Relaxed surfaces of PtCa23Sb8B8O24 (P-6m2)

Miller indices refer to the conventional cell with roughly a = 10.3 Å, c = 12.7 Å. A slab's termination, or an adsorbate's site, needn't be the most stable one. Unless it was free, the lattice is the bulk crystal's, which may come from another functional.

A (10-13) slab (24 B, 69 Ca, 72 O, 3 Pt and 24 Sb atoms), relaxed in r2SCAN with the first 72 atoms held:
192
Lattice="10.3174 0 0 5.1587 29.6097 0 0 0 26.4068" pbc="T T F"
Ca 2.591 6.71 11.247
Ca 7.726 6.71 11.247
O 5.159 6.833 11.189
O 10.317 6.819 11.196
Ca 5.159 21.513 11.248
Pt 10.317 21.521 11.244
O 7.646 21.39 11.306
O 12.989 21.39 11.306
Ca 2.547 10.135 11.563
Ca 7.77 10.135 11.563
B 7.692 20.149 11.888
B 12.943 20.149 11.888
Ca 7.784 23.552 12.13
Ca 12.851 23.552 12.13
Ca 2.611 0.567 12.206
Ca 7.706 0.567 12.206
O 1.364 4.622 12.226
O 3.757 4.635 12.22
O 6.56 4.635 12.22
O 8.953 4.622 12.226
Sb 10.317 12.096 12.181
O 3.814 19.528 12.179
O 6.504 19.528 12.179
O 8.856 19.492 12.196
O 11.779 19.492 12.196
Sb 7.734 26.904 12.204
Sb 12.901 26.904 12.204
Sb 5.159 12.197 12.408
B 2.567 4.013 12.512
B 7.751 4.013 12.512
Ca 2.625 14.049 12.911
Ca 7.692 14.049 12.911
Ca 5.159 2.684 13.136
Ca 10.317 2.672 13.142
O 2.548 2.766 13.098
O 7.769 2.766 13.098
Ca 7.731 17.48 13.14
Ca 12.904 17.48 13.14
O 5.159 17.419 13.169
O 10.317 17.374 13.19
Ca 10.317 6.141 13.437
Ca 5.159 6.108 13.454
B 10.317 16.128 13.774
B 5.159 16.176 13.752
Sb 10.317 22.756 13.876
O 3.948 15.592 14.026
O 6.369 15.592 14.026
Ca 10.317 19.58 13.994
O 1.184 0.627 14.101
O 3.968 0.598 14.115
O 6.35 0.598 14.115
O 9.133 0.627 14.101
Sb 2.584 8.045 14.082
Sb 7.734 8.045 14.082
O 9.126 15.506 14.067
O 11.509 15.506 14.067
Ca 5.159 19.559 14.074
Sb 5.159 22.866 14.099
Ca 5.159 26.148 14.095
Ca 10.317 26.183 14.081
B 5.159 29.598 14.401
B 10.317 29.585 14.407
Ca 10.317 10.001 14.74
Ca 5.159 10.076 14.775
Pt 5.159 13.432 15.04
Ca 10.317 13.424 15.043
Ca 7.726 28.231 15.043
Ca 12.909 28.231 15.043
O 10.317 28.34 14.991
O 5.159 28.354 14.985
O 2.487 13.301 15.101
O 7.83 13.301 15.101
O 2.427 0.299 7.244
O 12.693 29.52 7.659
B 7.369 28.829 7.835
Ca 7.725 18.422 8.175
Ca 12.969 18.466 8.204
B 12.84 28.278 8.154
Sb 7.706 5.33 8.305
Sb 2.611 5.38 8.31
Sb 5.202 20.158 8.312
Ca 7.686 1.824 8.381
O 14.08 27.71 8.434
Ca 2.596 2.162 8.468
O 11.769 27.434 8.489
O 7.178 27.738 8.456
Ca 2.589 8.494 8.554
Ca 7.707 8.482 8.555
O 8.957 12.681 8.641
O 11.697 12.676 8.639
Sb 10.363 20.276 8.68
B 2.593 12.093 8.757
B 7.748 12.087 8.761
O 3.804 12.699 8.78
O 6.534 12.686 8.795
O 2.606 10.675 8.933
O 7.75 10.668 8.928
Ca 10.326 10.985 9.223
Ca 7.865 21.992 9.213
Ca 12.819 22.138 9.223
Ca 13.167 25.788 9.162
Ca 7.509 25.665 9.328
Ca 5.163 11.006 9.363
Ca 10.329 14.22 9.441
O 9.711 25.354 9.449
Ca 5.168 14.27 9.489
O 5.197 25.504 9.491
O 11.699 24.02 9.815
B 10.346 24.231 9.871
B 5.256 24.226 9.961
Ca 5.191 27.871 9.985
O 6.526 23.638 10.106
Ca 10.363 27.582 10.067
Sb 7.759 16.177 10.209
Sb 12.887 16.19 10.211
Sb 5.094 1.333 10.271
Sb 10.359 1.425 10.253
Ca 5.171 4.598 10.302
Ca 10.308 4.614 10.295
O 9.093 8.644 10.303
O 3.941 8.69 10.345
O 6.313 8.725 10.307
O 11.472 8.681 10.256
O 4.13 23.493 10.264
O 9.494 23.22 10.407
B 10.298 8.045 10.592
B 5.141 8.074 10.625
Ca 5.172 18.066 10.951
Ca 10.3 18.104 10.991
Ca 2.59 2.099 15.347
Ca 7.735 2.014 15.354
B 7.878 12.045 15.684
B 2.542 12.09 15.721
Sb 5.41 4.011 15.937
O 9.128 11.507 15.92
Ca 12.917 15.436 15.945
Ca 12.927 22.129 15.9
Ca 7.721 22.182 15.93
O 3.731 11.451 16.035
Ca 7.72 15.427 15.953
Sb 12.891 18.793 16.05
O 8.794 26.337 16.007
Sb 10.292 4.061 16.131
O 6.806 11.275 16.102
O 11.717 11.406 16.102
Sb 7.75 18.801 16.054
O 13.968 26.26 16.091
O 11.562 26.06 16.2
B 7.724 25.526 16.334
B 12.832 25.513 16.341
O 6.415 26.005 16.252
Ca 7.775 6.044 16.705
O 7.962 24.246 16.743
O 12.944 24.215 16.751
Ca 2.745 9.537 16.901
Ca 10.351 23.968 16.919
Ca 5.08 24.043 16.979
Ca 7.401 9.176 17.114
Ca 1.233 6.699 17.239
Ca 5.099 27.749 17.17
Ca 10.265 27.785 17.166
O 5.068 9.443 17.34
O 9.273 7.592 17.598
Ca 5.282 11.85 17.567
Sb 5.151 14.787 17.565
Ca 5.167 18.018 17.597
B 4.911 8.083 17.672
Ca 10.316 17.952 17.666
O 9.151 21.911 17.747
O 11.484 21.934 17.721
O 6.042 7.308 17.798
O 3.628 7.592 17.843
O 3.979 21.94 17.798
O 6.322 21.991 17.806
Pt 1.987 3.878 17.855
O 11.171 9.002 17.854
Ca 10.247 11.6 17.888
Sb 7.634 29.519 17.936
Sb 7.679 0.084 17.988
B 9.819 8.784 18.046
Sb 10.314 14.828 17.971
B 10.323 21.269 18.037
B 5.162 21.31 18.08
Ca 10.367 1.796 18.363
Ca 4.708 2.006 18.432
Ca 4.468 5.535 18.356
O 9.024 9.814 18.489
O 10.35 20.043 18.701
O 5.188 20.051 18.694
Ca 7.725 20.49 18.672
Ca 12.875 20.477 18.669
O 3.603 3.719 19.1

A (11-22) slab (24 B, 69 Ca, 72 O, 3 Pt and 24 Sb atoms), relaxed in r2SCAN with the first 88 atoms held:
192
Lattice="16.2683 0 0 0 17.8703 0 0 0 29.1688" pbc="T T F"
Ca 7.79 2.978 11.692
Ca 15.935 5.957 11.701
O 5.527 11.176 11.726
Ca 15.933 14.855 11.7
Sb 8.701 8.935 12.439
O 4.876 0.145 12.519
B 4.847 1.516 12.555
Ca 4.822 4.463 12.584
Ca 12.959 4.475 12.581
B 12.944 7.453 12.6
O 12.932 8.831 12.614
Sb 0.742 8.93 12.583
B 4.788 10.451 12.626
Ca 4.813 13.398 12.596
Ca 12.944 13.41 12.599
B 12.96 16.388 12.58
O 12.971 17.766 12.566
Sb 8.893 17.865 12.597
Sb 0.934 0 12.741
O 4.759 9.08 12.661
O 4.108 2.241 13.455
Ca 1.894 2.925 13.528
Ca 9.97 5.92 13.48
O 12.181 6.78 13.53
O 4.035 11.137 13.544
Ca 1.845 11.914 13.488
Ca 9.968 14.892 13.479
O 12.205 15.701 13.501
Ca 6.134 7.472 13.611
O 3.949 15.484 13.649
Ca 14.277 1.508 13.719
O 12.071 2.291 13.663
O 3.937 6.645 13.663
Ca 14.318 10.443 13.669
O 12.067 11.194 13.669
Ca 6.076 16.408 13.682
Pt 3.182 0 14.584
B 11.316 2.978 14.584
O 11.316 4.354 14.584
Sb 7.255 4.47 14.595
Sb 15.377 4.47 14.574
O 3.182 4.581 14.584
B 3.182 5.957 14.584
Ca 3.182 8.944 14.584
Ca 11.316 8.935 14.584
B 11.316 11.899 14.584
O 11.316 13.273 14.584
Sb 7.26 13.405 14.588
Sb 15.371 13.405 14.581
O 3.182 13.467 14.584
B 3.182 14.839 14.584
Ca 11.316 17.856 14.584
Ca 8.354 1.508 15.45
O 10.56 2.291 15.505
O 2.426 6.645 15.506
Ca 8.314 10.443 15.499
O 10.565 11.194 15.5
O 2.414 15.484 15.52
Ca 0.287 16.408 15.487
Ca 4.469 2.925 15.641
O 10.45 6.78 15.639
Ca 0.229 7.472 15.558
O 2.329 11.137 15.624
O 2.255 2.241 15.714
Ca 12.662 5.92 15.688
Ca 4.518 11.914 15.681
Ca 12.663 14.892 15.69
O 10.427 15.701 15.668
Sb 5.429 0 16.428
O 1.604 9.08 16.507
B 1.575 10.451 16.543
O 1.487 0.145 16.65
B 1.517 1.516 16.614
Ca 1.541 4.463 16.584
Ca 9.672 4.475 16.588
B 9.688 7.453 16.569
O 9.7 8.831 16.555
Sb 5.622 8.93 16.586
Ca 1.55 13.398 16.573
Ca 9.688 13.41 16.569
B 9.672 16.388 16.588
O 9.66 17.766 16.603
Sb 13.738 17.865 16.571
Sb 13.931 8.935 16.729
O 0.837 11.176 17.443
Ca 14.842 2.978 17.477
Ca 6.697 5.957 17.468
Ca 6.698 14.855 17.469
O 0.063 6.573 7.525
Ca 14.546 10.077 7.695
Ca 6.344 16.715 7.742
O 7.986 0.157 8.36
B 7.085 1.206 8.502
B 15.993 7.404 8.51
O 7.287 2.531 8.58
O 16.135 8.815 8.577
Sb 12.028 8.865 8.616
O 5.728 0.733 8.688
Ca 16.209 4.697 8.733
Ca 8.181 4.637 8.786
Sb 5.638 9.166 9.011
O 15.177 2.479 9.409
Ca 5.029 2.955 9.508
O 7.089 6.435 9.513
O 6.929 15.672 9.517
Ca 13.039 6.109 9.603
O 15.165 11.213 9.557
O 15.373 6.835 9.652
Ca 4.855 11.997 9.726
Ca 13.044 14.777 9.695
Ca 0.991 10.43 9.791
Ca 9.135 16.346 9.771
Pt 7.685 8.308 10.214
B 14.51 3.088 10.426
Ca 15.085 0.571 10.52
O 6.502 4.41 10.456
O 14.45 4.448 10.535
B 6.409 5.807 10.531
B 14.498 11.951 10.516
O 14.472 13.339 10.538
Sb 2.268 13.448 10.488
O 6.301 13.533 10.522
Sb 10.38 13.593 10.544
B 6.289 14.888 10.494
Sb 10.514 4.276 10.639
Sb 2.411 4.461 10.56
Ca 14.488 8.841 10.659
Ca 6.298 17.78 10.827
O 13.901 2.294 11.427
Ca 3.706 7.48 11.392
Ca 11.581 10.401 11.363
O 5.6 15.616 11.448
Ca 11.663 1.525 11.542
O 5.702 6.356 11.547
O 13.808 11.29 11.513
Ca 7.708 11.84 11.5
O 5.624 2.134 11.564
O 13.711 15.68 11.644
O 13.688 6.746 11.709
Ca 3.328 16.349 11.759
Ca 3.035 16.349 17.41
O 8.943 6.746 17.459
O 8.92 15.68 17.524
Ca 10.968 1.525 17.627
O 0.739 2.134 17.605
O 0.661 6.356 17.621
O 8.731 2.294 17.741
O 8.823 11.29 17.656
Ca 14.924 11.84 17.669
O 0.763 15.616 17.721
Ca 2.657 7.48 17.777
Ca 11.05 10.401 17.806
Ca 0.065 17.78 18.341
Sb 12.118 4.276 18.529
Ca 8.144 8.841 18.509
Ca 7.547 0.571 18.649
O 8.181 4.448 18.634
Sb 3.953 4.461 18.609
B 16.223 5.807 18.638
O 8.159 13.339 18.631
O 0.062 13.533 18.647
Sb 12.251 13.593 18.625
B 8.122 3.088 18.743
O 16.129 4.41 18.713
B 8.133 11.951 18.653
Sb 4.095 13.448 18.681
B 0.074 14.888 18.674
Pt 14.947 8.308 18.955
Ca 5.372 10.43 19.378
Ca 1.508 11.997 19.443
Ca 13.496 16.346 19.398
O 7.259 6.835 19.516
Ca 9.588 14.777 19.474
Ca 9.592 6.109 19.566
O 7.467 11.213 19.612
Ca 1.334 2.955 19.66
O 15.542 6.435 19.656
O 15.702 15.672 19.651
O 7.454 2.479 19.76
Sb 0.725 9.166 20.158
Ca 14.45 4.637 20.383
Ca 6.422 4.697 20.436
O 0.636 0.733 20.481
O 15.345 2.531 20.589
O 6.497 8.815 20.592
Sb 10.604 8.865 20.553
B 15.547 1.206 20.667
B 6.639 7.404 20.658
O 14.646 0.157 20.809
Ca 0.019 16.715 21.426
Ca 8.086 10.077 21.474
O 6.3 6.573 21.644

A (10-13) slab (24 B, 69 Ca, 72 O, 3 Pt and 24 Sb atoms), relaxed in r2SCAN with the first 72 atoms held:
192
Lattice="10.3174 0 0 5.1587 29.6097 0 0 0 26.1968" pbc="T T F"
Ca 5.159 1.913 11.061
Ca 10.317 1.987 11.096
O 5.159 20.251 11.312
O 10.317 20.265 11.306
O 2.672 5.212 11.422
O 7.646 5.212 11.422
Ca 5.159 5.335 11.364
Pt 10.317 5.343 11.361
Ca 7.75 20.142 11.363
Ca 12.885 20.142 11.363
Ca 7.706 23.567 11.679
Ca 12.929 23.567 11.679
B 2.625 3.971 12.004
B 7.692 3.971 12.004
Ca 2.533 7.375 12.247
Ca 7.784 7.375 12.247
O 1.461 3.314 12.313
O 3.814 3.35 12.296
O 6.504 3.35 12.296
O 8.856 3.314 12.313
Sb 2.584 10.726 12.321
Sb 7.734 10.726 12.321
Ca 2.547 13.999 12.323
Ca 7.77 13.999 12.323
O 3.794 18.054 12.343
O 6.523 18.054 12.343
O 8.916 18.067 12.337
O 11.719 18.067 12.337
Sb 5.159 25.528 12.297
Sb 10.317 25.629 12.525
B 7.725 17.445 12.629
B 12.909 17.445 12.629
Ca 7.784 27.481 13.027
Ca 12.851 27.481 13.027
O 7.707 16.198 13.214
O 12.928 16.198 13.214
O 5.159 1.241 13.285
O 10.317 1.196 13.306
Ca 2.587 1.302 13.257
Ca 7.731 1.302 13.257
Ca 5.159 16.104 13.258
Ca 10.317 16.116 13.252
Ca 10.317 19.54 13.571
Ca 5.159 19.573 13.553
B 5.159 -0.001 13.868
B 5.159 29.56 13.891
Sb 10.317 6.578 13.992
Ca 10.317 3.402 14.111
O 9.107 29.024 14.143
O 11.528 29.024 14.143
Ca 5.159 3.381 14.191
Sb 5.159 6.688 14.215
Ca 5.159 9.971 14.211
Ca 10.317 10.005 14.197
O 9.126 14.03 14.231
O 11.509 14.03 14.231
O 3.975 14.058 14.218
O 6.343 14.058 14.218
Sb 7.742 21.477 14.198
Sb 12.892 21.477 14.198
O 6.35 28.938 14.183
O 14.285 28.938 14.183
B 5.159 13.42 14.517
B 10.317 13.407 14.524
Ca 5.159 23.433 14.856
Ca 10.317 23.508 14.891
O 5.159 12.176 15.101
O 10.317 12.162 15.108
Ca 2.591 12.053 15.159
Ca 7.726 12.053 15.159
Ca 5.159 26.856 15.16
Pt 10.317 26.864 15.156
O 8.067 13.429 7.503
O 12.568 13.429 7.503
Ca 10.317 12.981 7.579
Ca 7.184 27.84 7.568
Ca 13.451 27.84 7.568
O 5.159 28.316 7.601
O 5.159 0.292 7.686
Ca 3.454 1.659 7.955
Ca 6.863 1.659 7.955
B 2.488 12.228 8.163
B 7.83 12.228 8.163
Pt 5.159 13.843 8.321
Sb 5.159 4.094 8.44
O 3.673 11.629 8.418
O 6.644 11.629 8.418
Ca 2.724 15.388 8.409
Ca 7.594 15.388 8.409
Sb 7.75 18.792 8.415
Sb 12.885 18.792 8.415
O 8.879 26.304 8.45
O 11.756 26.304 8.45
O 8.947 11.522 8.594
O 11.688 11.522 8.594
Ca 7.854 21.891 8.681
Ca 12.781 21.891 8.681
O 6.528 25.998 8.704
O 14.107 25.998 8.704
B 7.802 25.506 8.762
B 12.832 25.506 8.762
Sb 10.317 4.143 8.858
O 7.995 24.174 9.108
O 12.64 24.174 9.108
Ca 10.317 28.135 9.114
Ca 2.536 5.862 9.3
Ca 7.782 5.862 9.3
Ca 2.524 9.627 9.315
Ca 7.793 9.627 9.315
Ca 5.159 24.313 9.455
Ca 10.317 24.709 9.477
O 5.159 9.278 9.55
O 10.317 9.384 9.589
Ca 5.159 27.653 9.831
B 10.317 8.098 10.018
Ca 5.159 11.477 10.046
B 5.159 8.028 10.081
O 9.095 7.478 10.213
O 11.54 7.478 10.213
Sb 10.317 14.812 10.315
O 3.981 22.123 10.333
O 6.336 22.123 10.333
O 3.971 7.361 10.352
O 6.347 7.361 10.352
Ca 10.317 11.458 10.398
Ca 5.159 18.118 10.385
Ca 10.317 18.055 10.382
Sb 7.703 29.513 10.359
Sb 12.932 29.513 10.359
Sb 5.159 14.93 10.512
O 9.125 22.134 10.478
O 11.51 22.134 10.478
B 5.159 21.471 10.672
B 10.317 21.513 10.77
O 8.191 26.631 15.23
O 12.444 26.631 15.23
Ca 7.738 15.518 15.429
Ca 12.897 15.518 15.429
B 7.799 25.429 15.82
B 12.836 25.429 15.82
O 6.46 25.151 15.898
O 14.175 25.151 15.898
Ca 7.813 28.852 16.064
Ca 12.822 28.852 16.064
Sb 2.589 2.571 16.202
Sb 7.729 2.571 16.202
O 8.949 10.008 16.243
O 11.686 10.008 16.243
Sb 5.159 17.39 16.195
Sb 10.317 17.399 16.18
Ca 2.624 5.803 16.283
Ca 7.694 5.803 16.283
O 3.781 10.008 16.292
O 6.537 10.008 16.292
O 8.674 24.525 16.344
O 11.961 24.525 16.344
B 2.57 9.334 16.45
B 7.747 9.334 16.45
O 2.55 8.034 16.819
O 7.768 8.034 16.819
Ca 10.317 8.067 16.804
Ca 5.159 8.124 16.936
Ca 7.693 19.302 17.001
Ca 12.941 19.302 17.001
Ca 7.858 22.488 17.242
Ca 12.777 22.488 17.242
Ca 5.159 11.634 17.295
Ca 10.317 11.615 17.29
O 5.159 22.925 17.354
Ca 5.159 1.583 17.613
B 5.159 21.511 17.639
Ca 10.317 1.583 17.655
O 10.317 22.776 17.672
Ca 5.159 25.112 17.744
Ca 10.317 25.05 17.716
Sb 10.317 28.058 17.712
O 9.109 20.744 17.847
O 11.526 20.744 17.847
O 3.955 20.906 17.753
O 6.362 20.906 17.753
B 10.317 21.355 17.817
Sb 5.159 28.204 18.009
B 10.317 5.665 18.146
O 1.239 5.801 18.092
O 9.078 5.801 18.092
Sb 2.579 13.466 18.086
Sb 7.739 13.466 18.086
B 5.159 5.724 18.234
O 3.919 5.864 18.179
O 6.399 5.864 18.179
Ca 5.159 15.22 18.319
Ca 10.317 15.23 18.303

A (10-11) slab (16 B, 46 Ca, 48 O, 2 Pt and 16 Sb atoms), relaxed in r2SCAN with the first 52 atoms held:
128
Lattice="10.3174 0 0 5.1587 15.4287 0 0 0 29.592" pbc="T T F"
B 7.692 9.376 12.391
B 12.943 9.376 12.391
Ca 5.159 7.12 12.583
Ca 10.317 7.202 12.576
Sb 10.317 12.624 12.839
O 1.402 1.209 13.029
O 3.794 1.2 13.041
O 6.523 1.2 13.041
O 8.916 1.209 13.029
Sb 2.575 5.093 12.972
Sb 7.742 5.093 12.972
O 3.814 8.979 12.951
O 6.504 8.979 12.951
O 8.856 8.956 12.983
O 11.779 8.956 12.983
Sb 5.159 12.83 12.979
Ca 5.159 3.118 13.348
Ca 10.317 3.098 13.379
B 2.592 0.811 13.59
B 7.725 0.811 13.59
Ca 10.317 9.918 14.505
Ca 5.159 9.938 14.585
O 2.61 0.013 14.713
O 7.707 0.013 14.713
O 5.159 7.63 14.85
Ca 2.587 7.669 14.794
Ca 7.731 7.669 14.794
Ca 5.159 15.389 14.786
Ca 10.317 15.381 14.798
O 10.317 7.601 14.89
Ca 7.706 13.089 15.019
Ca 12.929 13.089 15.019
B 5.159 6.835 15.969
B 10.317 6.804 16.012
Ca 2.625 4.569 16.283
Ca 7.692 4.569 16.283
O 3.948 6.461 16.495
O 6.369 6.461 16.495
Sb 10.317 2.51 16.608
O 9.126 6.406 16.573
O 11.509 6.406 16.573
Sb 7.742 10.238 16.627
Sb 12.892 10.238 16.627
O 9.133 14.073 16.639
O 11.501 14.073 16.639
O 6.35 14.055 16.665
O 14.285 14.055 16.665
Sb 5.159 2.71 16.756
Ca 2.547 0.498 17.035
Ca 7.77 0.498 17.035
B 5.159 13.656 17.226
B 10.317 13.665 17.214
O 10.317 12.532 7.102
O 5.159 12.405 7.292
Sb 10.317 6.81 7.449
Ca 7.654 12.696 7.547
Ca 12.98 12.696 7.547
Ca 2.544 2.543 8.024
Ca 7.773 2.543 8.024
B 10.317 11.832 8.25
B 5.159 11.737 8.474
O 9.093 11.467 8.854
O 11.542 11.467 8.854
Ca 7.937 9.513 9.125
Ca 12.698 9.513 9.125
O 3.95 11.393 9.101
O 6.368 11.393 9.101
O 3.938 3.631 9.294
O 6.38 3.631 9.294
Sb 5.159 7.5 9.319
Sb 7.736 15.27 9.333
Sb 12.899 15.27 9.333
O 1.221 3.627 9.375
O 9.096 3.627 9.375
Ca 2.582 5.552 9.718
Ca 7.736 5.552 9.718
Pt 10.317 7.669 9.725
B 5.159 3.313 9.864
B 10.317 3.298 9.93
Ca 7.962 12.295 10.813
Ca 12.673 12.295 10.813
O 5.159 2.599 11.049
O 10.317 2.565 11.096
Ca 5.159 10.234 11.064
O 7.623 10.115 11.231
O 13.012 10.115 11.231
Ca 2.577 2.444 11.259
Ca 7.741 2.444 11.259
Ca 5.159 0.196 11.362
Ca 10.317 0.188 11.358
Pt 5.159 5.122 18.331
Ca 10.317 5.121 18.329
Ca 2.608 7.25 18.253
Ca 7.709 7.25 18.253
O 5.159 12.859 18.344
O 10.317 12.862 18.336
Ca 7.738 12.809 18.46
Ca 12.897 12.809 18.46
O 2.361 4.913 18.601
O 7.956 4.913 18.601
Ca 10.317 10.54 18.632
Ca 5.159 10.557 18.553
Ca 5.159 2.048 19.803
B 2.493 4.179 19.762
B 7.824 4.179 19.762
Ca 10.317 1.987 19.9
Sb 5.159 7.582 19.973
Sb 10.317 7.718 20.239
Sb 2.581 0.001 20.273
Sb 7.736 0.001 20.273
O 3.72 3.822 20.283
O 6.597 3.822 20.283
O 1.328 3.846 20.427
O 8.99 3.846 20.427
O 6.53 11.513 20.357
O 14.105 11.513 20.357
O 8.94 11.536 20.455
O 11.695 11.536 20.455
Ca 5.159 13.482 20.512
Ca 10.317 13.504 20.515
B 7.713 11.166 21.038
B 12.922 11.166 21.038
Ca 5.159 5.014 21.338
Ca 10.317 5.051 21.61
Ca 5.159 10.181 21.79
Ca 10.317 10.256 21.894
O 7.649 10.495 22.205
O 12.985 10.495 22.205

A (10-12) slab (16 B, 46 Ca, 48 O, 2 Pt and 16 Sb atoms), relaxed in r2SCAN with the first 52 atoms held:
128
Lattice="10.3174 0 0 0 21.853 0 0 0 25.3057" pbc="T T F"
Ca 0 12.323 10.742
Ca 5.159 12.292 10.762
Ca 2.547 17.935 11.05
Ca 7.77 17.935 11.05
Sb 0 8.913 11.136
Ca 2.587 3.59 11.328
Ca 7.731 3.59 11.328
Sb 5.159 9.06 11.336
Ca 2.591 14.507 11.334
Ca 7.726 14.507 11.334
O 0 14.606 11.264
O 5.159 14.619 11.256
Sb 0 19.974 11.318
O 0 3.494 11.395
O 5.159 3.534 11.367
Sb 5.159 20.113 11.524
Ca 2.625 0.171 11.698
Ca 7.692 0.171 11.698
Ca 0 5.806 11.804
Ca 5.159 5.799 11.886
B 0 2.369 12.187
B 5.159 2.412 12.157
O 3.948 1.884 12.528
O 6.369 1.884 12.528
O 1.191 1.806 12.583
O 9.126 1.806 12.583
O 1.364 12.622 12.661
O 3.757 12.633 12.653
O 6.56 12.633 12.653
O 8.953 12.622 12.661
B 2.567 12.071 13.048
B 7.751 12.071 13.048
Ca 2.611 8.625 13.346
Ca 7.706 8.625 13.346
Ca 0 14.327 13.589
Ca 5.159 14.298 13.612
O 2.548 10.945 13.841
O 7.769 10.945 13.841
Sb 2.575 5.401 13.912
Sb 7.742 5.401 13.912
Ca 0 10.859 13.901
Ca 5.159 10.871 13.893
Sb 2.584 16.314 13.894
Sb 7.734 16.314 13.894
Ca 0 21.779 13.906
Pt 5.159 21.786 13.901
O 2.487 21.668 13.985
O 7.83 21.668 13.985
Ca 0 18.355 14.202
Ca 5.159 18.435 14.223
Ca 2.625 2.088 14.421
Ca 7.692 2.088 14.421
B 2.672 17.995 7.127
O 1.495 17.545 7.233
O 3.901 18.211 7.161
O 9.041 19.904 7.764
B 7.795 19.382 7.938
O 6.571 19.975 7.869
Ca 2.525 15.46 8.299
Ca 7.707 15.644 8.324
O 7.762 17.999 8.365
Ca 5.44 21.786 8.48
Ca 10.077 21.775 8.496
Sb 2.59 1.537 8.698
Sb 7.768 1.867 8.731
Pt 10.308 8.35 8.716
Sb 7.702 12.643 8.725
Ca 10.079 18.123 8.724
O 2.853 7.199 8.833
O 7.464 7.218 8.846
Sb 2.604 12.556 8.761
Ca 5.463 18.25 8.833
Ca 5.161 6.998 8.944
Ca 5.139 3.594 9.14
Ca 10.303 3.96 9.11
Ca 2.486 9.374 9.282
Ca 7.826 9.407 9.271
B 2.656 6.029 9.536
B 7.656 6.054 9.563
O 1.493 5.434 9.948
O 3.836 5.351 9.888
O 6.473 5.383 9.921
O 3.952 16.284 9.94
O 8.821 5.465 9.982
O 1.201 16.266 9.98
O 6.322 16.305 10.009
O 9.146 16.255 9.979
B 0.013 15.689 10.432
B 5.136 15.711 10.426
B 7.978 20.588 14.828
B 2.762 20.65 14.819
O 4.118 20.332 14.949
O 9.288 20.141 15.047
O 6.404 8.949 15.334
O 9.12 8.915 15.264
O 1.187 8.956 15.289
O 4.009 8.986 15.337
O 1.854 19.904 15.527
O 7.015 19.879 15.502
B 0.004 8.342 15.687
B 5.197 8.368 15.72
Ca 2.58 10.842 16.079
Ca 7.738 10.817 16.093
Sb 5.13 1.543 16.182
Ca 4.528 4.951 16.29
Ca 7.776 7.267 16.251
Ca 0.738 4.896 16.44
O 5.21 7.219 16.475
O 10.308 7.223 16.487
Ca 2.607 7.426 16.521
Sb 5.154 12.643 16.494
Sb 10.302 12.637 16.487
Sb 0.035 1.728 16.598
Ca 7.787 17.883 16.607
Ca 2.517 17.831 16.662
O 4.972 18.253 16.676
O 10.284 18.202 16.808
Ca 5.355 20.479 16.779
Ca 0.18 20.457 16.898
Ca 7.663 14.675 17.112
O 2.661 5.432 17.233
Ca 2.564 14.619 17.156
B 5.085 16.935 17.255
O 6.329 16.442 17.449
B 10.282 16.861 17.351
O 3.919 16.315 17.539
O 1.172 16.294 17.558
O 9.07 16.31 17.568
